Relaxed structures: Fe(110) on SiO2(101) (α-cristobalite structure)

The metal film is strained to fit the substrate, and the learned potential PET-MAD placed it. DFT then relaxed the substrate's upper half and the film's two nearest planes, with the rest of the film rigid.

The substrate's slab alone (32 O and 16 Si atoms), relaxed in r2SCAN+rVV10:
48
Lattice="0 4.8969 0 -8.3358 0 0 0 0 33.2347" pbc="T T F"
O -5.527 2.805 5.5
O -7.74 1.498 6.55
Si -6.161 1.785 6.639
O -5.401 0.38 6.678
Si -4.929 3.761 6.72
O -3.333 3.756 6.838
O -0.844 4.324 7.425
Si -0.417 0.959 7.697
O -1.748 1.863 7.692
Si -2.122 3.423 7.845
O -5.673 2.808 7.857
O -7.99 1.087 9.103
O -2.543 3.732 9.364
O -5.753 1.016 10.438
Si -7.338 0.741 10.53
Si -2.906 3.867 10.928
O -7.6 4.087 10.88
O -3.277 0.513 11.217
O -4.184 2.959 11.312
Si -4.594 1.409 11.488
O -8.035 1.65 11.67
O -1.648 3.438 11.833
Si -0.061 3.191 11.965
O -5.173 1.172 12.991
O -7.939 3.59 13.455
O -0.811 0.801 14.549
Si -4.582 1.208 14.497
O -3.083 1.696 14.478
Si -0.271 4.218 14.787
O -4.769 4.62 15.166
O -5.578 2.137 15.429
O -1.496 3.364 15.37
Si -1.739 1.746 15.548
Si -5.837 3.652 15.825
O -7.341 4.175 15.851
O -0.379 1.657 16.749
O -2.792 1.275 16.813
O -5.606 3.7 17.571
Si -0.121 1.752 18.283
Si -2.825 0.962 18.365
O -7.16 0.839 18.734
O -3.198 4.303 18.683
O -8.049 3.25 18.806
Si -6.786 4.2 18.79
Si -4.467 3.367 18.852
O -4.062 1.84 19.006
O -1.44 1.298 19.133
O -5.622 3.855 19.894

The strained film alone (28 Fe atoms), relaxed in r2SCAN+rVV10:
28
Lattice="0 4.8969 0 -8.3358 0 0 0 0 33.2347" pbc="T T F"
Fe -2.446 0.568 21.883
Fe -0.065 1.267 21.883
Fe -6.019 1.967 21.883
Fe -3.637 2.667 21.883
Fe -1.255 3.366 21.883
Fe -7.209 4.066 21.883
Fe -4.828 4.765 21.883
Fe -6.621 0.569 23.84
Fe -4.24 1.268 23.84
Fe -1.858 1.968 23.84
Fe -7.812 2.667 23.84
Fe -5.43 3.367 23.84
Fe -3.049 4.067 23.84
Fe -0.667 4.766 23.84
Fe -2.436 0.563 25.856
Fe -0.054 1.263 25.856
Fe -6.008 1.963 25.856
Fe -3.627 2.662 25.856
Fe -1.245 3.362 25.856
Fe -7.199 4.061 25.856
Fe -4.818 4.761 25.856
Fe -6.604 0.563 27.874
Fe -4.222 1.263 27.874
Fe -1.84 1.963 27.874
Fe -7.795 2.662 27.874
Fe -5.413 3.362 27.874
Fe -3.031 4.061 27.874
Fe -0.65 4.761 27.874
